Relaxed structures: Pm-3m Ti3AlN(100) on Fm-3m MgO(100)

1 cell of Ti3AlN(100) on 2 of MgO(100), with [001] along [001]; the film is strained by +1.8% and +1.8% in the plane and −1.7% along its normal. The learned potential PET-MAD placed the film on the substrate, for up to three pairs of terminations. DFT then relaxed up to 6 Å on each side of the interface, with the rest of the substrate held and the rest of the film rigid, and the same atoms of each slab alone.

The interface (3 Al, 18 Mg, 3 N, 18 O and 9 Ti atoms), relaxed in r2SCAN+rVV10:
51
Lattice="2.9591 2.9591 0 -2.9591 2.9591 0 0 0 43.2" pbc="T T F"
O 1.477 1.479 7.137
O 1.477 4.438 7.137
Mg -0.003 2.959 7.153
Mg 2.956 2.959 7.153
Mg 1.477 1.479 9.241
Mg 1.477 4.439 9.241
O -0.003 2.958 9.26
O 2.956 2.959 9.26
Mg -0.002 2.959 11.336
Mg 2.957 2.959 11.336
O 1.478 1.479 11.353
O 1.478 4.438 11.353
O 0 0 13.436
Mg -1.48 1.48 13.436
Mg 1.48 1.48 13.436
O 0 2.959 13.436
Mg 0 0 15.528
O -1.48 1.48 15.528
O 1.48 1.48 15.528
Mg 0 2.959 15.528
O 0 0 17.62
Mg -1.48 1.48 17.62
Mg 1.48 1.48 17.62
O 0 2.959 17.62
Mg 0 0 19.719
O -1.479 1.479 19.719
O 1.48 1.479 19.719
Mg 0 2.959 19.719
Mg -1.479 1.479 21.818
O -2.958 2.959 21.815
O 0.001 2.959 21.82
Mg -1.479 4.438 21.818
O -1.478 1.479 23.919
Mg -2.958 2.958 23.921
Mg 0.001 2.958 23.919
O -1.478 4.438 23.919
N -2.958 2.958 25.998
Ti -1.478 1.479 26.177
Ti -1.478 4.438 26.177
Ti -2.957 2.958 28.094
Al 0.002 2.958 28.061
Ti -1.477 1.478 30.067
N -2.957 2.957 30.095
Ti -1.478 4.437 30.068
Ti -2.957 2.958 32.107
Al 0.002 2.957 32.091
Ti -1.478 1.48 34.1
Ti -1.481 4.434 34.098
N -0.002 5.914 34.127
Al 0.002 2.958 36.011
Ti -2.957 2.96 36.092

The strained slab of Pm-3m Ti3AlN(100) alone (3 Al, 3 N and 9 Ti atoms), relaxed in r2SCAN+rVV10:
15
Lattice="2.9591 2.9591 0 -2.9591 2.9591 0 0 0 24" pbc="T T F"
N 0.007 5.908 6.929
Ti 1.486 4.429 7.249
Ti -1.474 4.43 7.251
Al 0.006 2.95 9.06
Ti 0.006 5.909 9.074
Ti -1.473 4.43 11.073
Ti 1.485 4.431 11.074
N 0.005 5.911 11.071
Al 0.006 2.951 13.076
Ti 0.006 5.911 13.092
Ti -1.476 4.428 15.082
Ti 1.485 4.433 15.084
N 0.003 5.908 15.112
Al 0.007 2.952 16.995
Ti -2.952 2.954 17.076

The interface (3 Al, 18 Mg, 3 N, 18 O and 9 Ti atoms), relaxed in r2SCAN+rVV10:
51
Lattice="2.9591 2.9591 0 -2.9591 2.9591 0 0 0 43.2" pbc="T T F"
O 1.477 1.479 7.061
Mg -0.003 2.959 7.076
Mg 2.956 2.959 7.076
O 1.477 4.438 7.061
Mg 1.477 1.479 9.165
O -0.003 2.958 9.183
O 2.956 2.959 9.183
Mg 1.477 4.439 9.165
O 1.478 1.479 11.277
Mg -0.002 2.959 11.259
Mg 2.957 2.959 11.259
O 1.478 4.438 11.277
O 0 0 13.359
Mg -1.48 1.48 13.359
Mg 1.48 1.48 13.359
O 0 2.959 13.359
Mg 0 0 15.452
O -1.48 1.48 15.452
O 1.48 1.48 15.452
Mg 0 2.959 15.452
O 0 0 17.544
Mg -1.48 1.48 17.544
Mg 1.48 1.48 17.544
O 0 2.959 17.544
O -1.478 1.479 19.647
Mg -2.958 2.958 19.641
Mg 0.001 2.958 19.641
O -1.478 4.438 19.644
Mg -1.477 1.478 21.74
O -2.956 2.958 21.749
O 0.003 2.958 21.749
Mg -1.477 4.437 21.735
O -1.475 4.437 23.802
O -1.475 1.477 23.869
Mg -2.955 2.957 23.864
Mg 0.004 2.957 23.864
Ti -1.474 1.477 26.053
Al -1.475 4.433 26.1
Ti 0.004 2.952 27.993
N 1.484 4.431 28.049
Ti 0.005 5.912 27.992
Al -1.475 4.431 30.022
Ti 1.483 4.43 30.009
Ti 0.005 2.95 32.012
N 1.483 4.432 32.026
Ti 0.003 5.91 32.015
Al -1.474 4.431 34.04
Ti 1.483 4.431 34.032
Ti 0.003 2.949 35.858
Ti 0.006 5.907 35.856
N 1.485 4.427 36.184

The strained slab of Pm-3m Ti3AlN(100) alone (3 Al, 3 N and 9 Ti atoms), relaxed in r2SCAN+rVV10:
15
Lattice="2.9591 2.9591 0 -2.9591 2.9591 0 0 0 24" pbc="T T F"
Al -1.475 4.425 6.95
Ti 1.484 4.426 6.899
Ti 0.004 2.946 8.937
N 1.483 4.425 8.867
Ti 0.004 5.905 8.937
Al -1.476 4.425 10.905
Ti 1.483 4.425 10.894
Ti 0.004 2.945 12.905
N 1.483 4.426 12.919
Ti 0.003 5.905 12.908
Al -1.474 4.425 14.933
Ti 1.482 4.426 14.925
Ti 0.006 5.901 16.749
Ti 0.003 2.944 16.751
N 1.485 4.421 17.077
